Computed properties of K4SnTe4 (P-43m)

This crystal was built from Cs4SnS4 (P-43m; itself a randomly generated crystal) by replacing Cs by K, then replacing S by Te.

We optimised the atoms and lattice with plane-wave PBEsol in VASP, keeping the symmetry. We then ran the hybrid HSE06@PBE (GPAW) on the result. For comparison we relaxed it with the machine-learned potential SevenNet-0.

Computing times, on virtual CPUs of a shared server
Method | k-points | One run
PBEsol (VASP) | 4×4×4 | not given
r2SCAN (GPAW) | 4×4×4 | 5 min on 6 CPUs
HSE06@PBE (GPAW) | 2×2×2 | 1.7 min on 4 CPUs
SevenNet-0 | n/a | under 1 s on 1 CPU
One run is the wall time to compute the 9-atom cell from scratch, at fixed geometry with those k-points, plus any analysis of its bands, orbitals and charges, which differs between methods.

Spin-orbit coupling is left out of the properties listed below, though the crystal holds Te.

Property | Method and value
Band gap (eV) | PBEsol gives 0.81, HSE06@PBE gives 1.52
Formation energy (eV/atom) | PBEsol gives −0.731, SevenNet-0 gives −0.846
Volume per atom (Å³) | PBEsol gives 40.39, SevenNet-0 gives 43.83
Bulk modulus (GPa) | PBEsol gives 13, SevenNet-0 gives 9

In PBEsol the valence edge is mainly Te p.

At 0 K, PBEsol finds no imaginary vibration at the zone centre, though SevenNet-0 finds a vibration that is very soft or unstable.

The crystal is cubic (P-43m). Its primitive cell in JSON:
{"lattice_angstrom": [[7.1366, 0.0, 0.0], [0.0, 7.1366, 0.0], [0.0, 0.0, 7.1366]], "species": ["Te", "Te", "Te", "Te", "Sn", "K", "K", "K", "K"], "fractional": [[0.2769, 0.2769, 0.2769], [0.7231, 0.7231, 0.2769], [0.2769, 0.7231, 0.7231], [0.7231, 0.2769, 0.7231], [0.5, 0.5, 0.5], [0.2228, 0.7772, 0.2228], [0.7772, 0.2228, 0.2228], [0.2228, 0.2228, 0.7772], [0.7772, 0.7772, 0.7772]]}